Crystal record: Ta2O3 (R-3)

This crystal was derived from Nb2O3 (R-3; itself a constructed crystal) by replacing Nb by Ta.

HSE06: hybrid DFT (VASP), gave the structure
r2SCAN: meta-GGA DFT (VASP), relaxed for itself
SevenNet-l3i5+D3(BJ): machine-learned potential, relaxed for itself
mBJ: DFT with a model potential (VASP), at the HSE06 geometry

Computing times, on virtual CPUs of a shared Intel Xeon server
Method | k-points | One run
HSE06 (VASP) | 2×2×2 | 6.4 min on 12 CPUs
r2SCAN (VASP) | 3×3×3 | 5.6 min on 1 CPU
mBJ (VASP) | 3×3×3 | 24 min on 1 CPU
SevenNet-l3i5+D3(BJ) | n/a | 1.7 s on 1 CPU
One run is the wall time to compute the 20-atom cell from scratch, at fixed geometry with those k-points, plus any analysis of its bands, orbitals and charges, which differs between methods. Semilocal runs correct the energies, forces and stresses of HSE06 (VASP) for a coarse k-mesh, and a single run's time leaves them out.

The HSE06 k-mesh is coarse, which can put its gap about 0.1 eV off.

{"space_group": "R-3 (No. 148, hexagonal axes)", "abc_angstrom": [8.048, 8.048, 14.516], "angles": [90, 90, 120], "sites": [["O", "18f", 0.4646, 0.1527, 0.0104], ["O", "18f", 0.0811, 0.2389, 0.1639], ["Ta", "6c", 0, 0, 0.2231], ["Ta", "18f", 0.0196, 0.2063, 0.4235]]}

Property | Method and value
Band gap (eV) | HSE06 gives 1.01, r2SCAN gives 0.60, mBJ gives 0.82
Formation energy (eV/atom) | HSE06 gives −2.507, r2SCAN gives −2.617, SevenNet-l3i5+D3(BJ) gives −2.358
Volume per atom (Å³) | HSE06 gives 13.57, r2SCAN gives 13.67, SevenNet-l3i5+D3(BJ) gives 13.64
Harmonic-mean electron mass (m_e) | r2SCAN gives 1.772
Harmonic-mean hole mass (m_e) | r2SCAN gives 1.57

In HSE06 the gap is indirect; the valence edge is mainly Ta d and O p. PBEsol in the program VASP disagrees on the harmonic-mean hole mass, giving 3.24 m_e.